Relaxed structures: R3m BaTiO3(11-20) on Pnma LaInO3(100)

2 cells of BaTiO3(11-20) on 1 of LaInO3(100), with [1-102] along [001]; the film is strained by +2.8% and +1.0% in the plane and −0.7% along its normal. The learned potential PET-MAD placed the film on the substrate, for up to three pairs of terminations. DFT then relaxed up to 6 Å on each side of the interface, with the rest of the substrate held and the rest of the film rigid, and the same atoms of each slab alone.

The interface (14 Ba, 14 In, 14 La, 84 O and 14 Ti atoms), relaxed in r2SCAN+rVV10:
140
Lattice="5.7234 0 0 0 8.2268 0 0 0 53.76" pbc="T T F"
O 3.78 0.142 7.155
O 3.778 3.973 7.153
O 0.653 2.057 7.747
La 3.011 6.172 7.814
In 5.638 0.11 8.096
In 5.637 4.004 8.095
La 2.931 2.059 8.219
O 5.314 6.168 8.188
O 1.694 4.598 9.161
O 1.693 7.744 9.162
O 4.659 0.428 9.948
O 4.656 3.676 9.945
La 0.122 6.171 10.641
O 2.215 2.056 10.681
In 2.838 0.021 10.98
In 2.838 4.093 10.981
O 3.464 6.17 11.151
La 5.637 2.055 11.356
O 1.121 4.61 12.181
O 1.121 7.731 12.181
O 3.982 0.496 12.793
O 3.982 3.617 12.793
O 0.654 2.057 13.702
La 2.772 6.17 13.654
In 0 0 13.972
In 0 4.113 13.972
O 5.069 6.17 14.242
La 2.951 2.057 14.29
O 1.741 4.61 15.151
O 1.741 7.731 15.151
O 4.603 0.496 15.763
O 4.603 3.617 15.763
La 0.089 6.17 16.624
O 2.208 2.057 16.672
In 2.862 0 16.942
In 2.862 4.113 16.942
O 3.516 6.17 17.213
La 5.634 2.057 17.26
O 1.121 4.61 18.121
O 1.121 7.731 18.121
O 3.982 0.496 18.733
O 3.982 3.617 18.733
O 0.654 2.057 19.642
La 2.772 6.17 19.594
In 0 0 19.913
In 0 4.113 19.913
La 2.951 2.057 20.231
O 5.069 6.17 20.183
O 1.741 4.61 21.092
O 1.741 7.731 21.092
O 4.609 0.488 21.686
O 4.606 3.626 21.684
O 2.212 2.056 22.623
La 0.09 6.167 22.605
In 2.868 4.13 22.861
In 2.871 8.212 22.859
La 5.621 2.059 23.174
O 3.517 6.17 23.207
O 1.177 4.596 24.085
O 1.189 7.729 24.091
O 4.016 0.523 24.578
O 4.024 3.576 24.566
O 0.543 2.054 25.671
La 2.823 6.194 25.651
In 5.69 4.14 25.784
In 5.704 8.197 25.782
O 5.128 6.164 25.893
La 2.912 2.068 26.052
O 1.673 4.324 27.101
O 1.702 7.965 27.101
O 4.309 0.221 27.38
O 4.264 3.824 27.374
Ti 2.877 0.074 28.637
O 2.711 1.94 28.604
Ti 2.877 4.285 28.622
O 3.036 6.111 28.618
Ba 0.029 6.219 28.628
Ba 0.024 2.095 28.703
O 1.486 4.136 29.981
O 1.443 8.14 29.999
O 4.354 4.074 30.082
O 4.319 8.222 30.085
Ti 5.675 0.116 31.437
O 0.057 1.955 31.435
Ba 2.857 2.115 31.426
Ti 5.666 4.25 31.438
O 0.018 6.081 31.442
Ba 2.856 6.226 31.445
O 1.516 4.09 32.84
O 4.381 4.08 32.83
O 1.513 8.197 32.844
O 4.379 8.198 32.833
Ti 2.801 0.119 34.23
O 2.905 1.966 34.234
Ba 0.003 2.11 34.231
Ti 2.801 4.233 34.23
O 2.905 6.079 34.234
Ba 0.003 6.223 34.231
O 1.532 4.099 35.63
O 4.394 4.097 35.65
O 1.532 8.212 35.63
O 4.394 8.21 35.65
Ti 5.662 0.119 37.038
O 0.043 1.966 37.042
Ba 2.865 2.11 37.039
Ti 5.662 4.233 37.038
O 0.043 6.079 37.042
Ba 2.865 6.223 37.039
O 4.394 4.099 38.437
O 4.394 8.212 38.437
O 1.532 4.097 38.458
O 1.532 8.21 38.458
Ti 2.801 0.119 39.845
O 2.905 1.966 39.849
Ba 0.003 2.11 39.846
Ti 2.801 4.233 39.845
O 2.905 6.079 39.849
Ba 0.003 6.223 39.846
O 1.532 4.099 41.244
O 1.532 8.212 41.244
O 4.394 4.097 41.265
O 4.394 8.21 41.265
Ba 2.891 2.115 42.617
Ba 2.891 6.228 42.617
Ti 5.663 0.138 42.679
O 0.052 1.97 42.679
Ti 5.663 4.251 42.679
O 0.052 6.084 42.679
O 1.554 4.103 43.938
O 1.554 8.216 43.938
O 4.508 4.075 44.152
O 4.508 8.188 44.152
Ti 2.685 0.107 45.348
Ti 2.685 4.22 45.348
O 3.029 1.982 45.415
O 3.029 6.096 45.415
Ba 0.059 2.104 45.586
Ba 0.059 6.217 45.586
O 1.49 4.09 46.604
O 1.49 8.204 46.604

The strained slab of R3m BaTiO3(11-20) alone (14 Ba, 42 O and 14 Ti atoms), relaxed in r2SCAN+rVV10:
70
Lattice="5.7234 0 0 0 8.2268 0 0 0 33.6" pbc="T T F"
O 1.469 4.089 7.253
O 1.47 8.202 7.253
Ba 0.066 2.088 8.259
Ba 0.066 6.202 8.258
O 3.009 1.978 8.441
O 3.008 6.091 8.441
Ti 2.679 0.092 8.497
Ti 2.679 4.205 8.497
O 4.511 4.07 9.666
O 4.511 8.183 9.666
O 1.556 4.1 9.914
O 1.556 8.213 9.914
Ti 5.649 0.13 11.156
O 0.043 1.965 11.152
Ba 2.879 2.103 11.22
Ti 5.649 4.244 11.156
O 0.044 6.079 11.152
Ba 2.879 6.216 11.219
O 4.349 4.089 12.527
O 4.349 8.203 12.527
O 1.497 4.085 12.632
O 1.497 8.199 12.631
Ti 2.787 0.119 13.988
O 2.892 1.966 13.992
Ba 5.713 2.11 13.988
Ti 2.787 4.233 13.988
O 2.892 6.079 13.992
Ba 5.713 6.223 13.988
O 1.518 4.099 15.387
O 4.38 4.096 15.407
O 1.518 8.212 15.387
O 4.38 8.21 15.407
Ti 5.649 0.119 16.795
O 0.03 1.966 16.799
Ba 2.851 2.11 16.796
Ti 5.649 4.233 16.795
O 0.03 6.079 16.799
Ba 2.851 6.223 16.796
O 1.519 4.096 18.215
O 4.38 4.099 18.194
O 1.519 8.21 18.215
O 4.38 8.212 18.194
Ti 2.787 0.119 19.603
O 2.892 1.966 19.607
Ba 5.713 2.11 19.603
Ti 2.787 4.233 19.603
O 2.892 6.079 19.607
Ba 5.713 6.223 19.603
O 1.518 4.099 21.002
O 4.38 4.096 21.022
O 1.518 8.212 21.002
O 4.38 8.21 21.022
Ti 5.65 0.138 22.436
O 0.039 1.97 22.436
Ba 2.878 2.115 22.374
Ti 5.65 4.251 22.436
O 0.039 6.084 22.436
Ba 2.878 6.228 22.374
O 1.54 4.103 23.696
O 1.54 8.216 23.696
O 4.495 4.075 23.909
O 4.495 8.188 23.909
Ti 2.672 0.106 25.106
Ti 2.672 4.22 25.106
O 3.015 1.982 25.172
O 3.015 6.096 25.172
Ba 0.046 2.103 25.343
Ba 0.046 6.217 25.343
O 1.476 4.09 26.361
O 1.476 8.204 26.361
